Relaxed surfaces of V2O5 (Pnma)

Miller indices refer to the conventional cell with roughly a = 10.0 Å, b = 3.6 Å, c = 10.0 Å. A slab's termination, or an adsorbate's site, needn't be the most stable one. Unless it was free, the lattice is the bulk crystal's, which may come from another functional.

A (001) slab (60 O and 24 V atoms), relaxed in r2SCAN+rVV10 with the first 30 atoms held:
84
Lattice="3.5555 0 0 0 9.8946 0 0 0 44.0455" pbc="T T F"
O 0.889 0.047 17.081
O 0.889 4.994 17.122
O 0.889 2.532 18.143
O 2.667 7.796 18.409
V 0.889 4.252 18.515
O 2.667 4.312 19.129
O 2.667 0.704 19.194
V 0.889 1.246 19.393
V 2.667 8.648 19.731
O 0.889 9.191 19.93
O 0.889 5.582 19.995
V 2.667 5.643 20.61
O 0.889 2.099 20.715
O 2.667 7.362 20.981
O 2.667 4.9 22.002
O 2.667 9.848 22.043
O 2.667 2.415 23.065
O 0.889 7.046 23.331
V 2.667 0.695 23.436
O 0.889 0.635 24.05
O 0.889 4.244 24.115
V 2.667 3.701 24.314
V 0.889 6.194 24.652
O 2.667 5.651 24.851
O 2.667 9.26 24.916
V 0.889 9.199 25.531
O 2.667 2.849 25.636
O 0.889 7.479 25.902
O 0.889 0.047 26.923
O 0.889 4.994 26.965
O 0.889 4.96 7.313
O 0.889 2.456 8.286
O 2.667 7.854 8.493
V 0.889 4.209 8.677
O 2.667 4.26 9.304
O 2.667 0.729 9.36
V 0.889 1.276 9.61
V 2.667 8.656 9.84
O 0.889 9.21 10.045
O 0.889 5.564 10.141
V 2.667 5.62 10.749
O 0.889 2.17 10.904
O 2.667 7.357 11.067
O 2.667 4.915 12.159
O 2.667 9.852 12.198
O 2.667 2.416 13.229
O 0.889 7.049 13.479
V 2.667 0.695 13.592
O 0.889 0.634 14.205
O 0.889 4.247 14.274
V 2.667 3.704 14.476
V 0.889 6.198 14.799
O 2.667 5.657 15.001
O 2.667 9.263 15.074
V 0.889 9.201 15.688
O 2.667 2.858 15.799
O 0.889 7.481 16.052
O 0.889 2.534 27.993
O 2.667 7.805 28.246
V 0.889 4.254 28.357
O 2.667 0.709 29.044
O 2.667 4.315 28.972
V 0.889 1.251 29.246
V 2.667 8.652 29.569
O 0.889 5.581 29.84
O 0.889 9.194 29.772
V 2.667 5.642 30.454
O 0.889 2.102 30.567
O 2.667 7.364 30.817
O 2.667 4.904 31.847
O 2.667 9.863 31.886
O 2.667 2.409 32.978
O 0.889 7.117 33.142
V 2.667 0.672 33.297
O 0.889 0.617 33.904
O 0.889 4.263 34.001
V 2.667 3.709 34.206
V 0.889 6.224 34.435
O 2.667 5.676 34.685
O 2.667 9.207 34.742
V 0.889 9.157 35.368
O 2.667 2.907 35.553
O 0.889 7.403 35.759
O 0.889 0.013 36.732
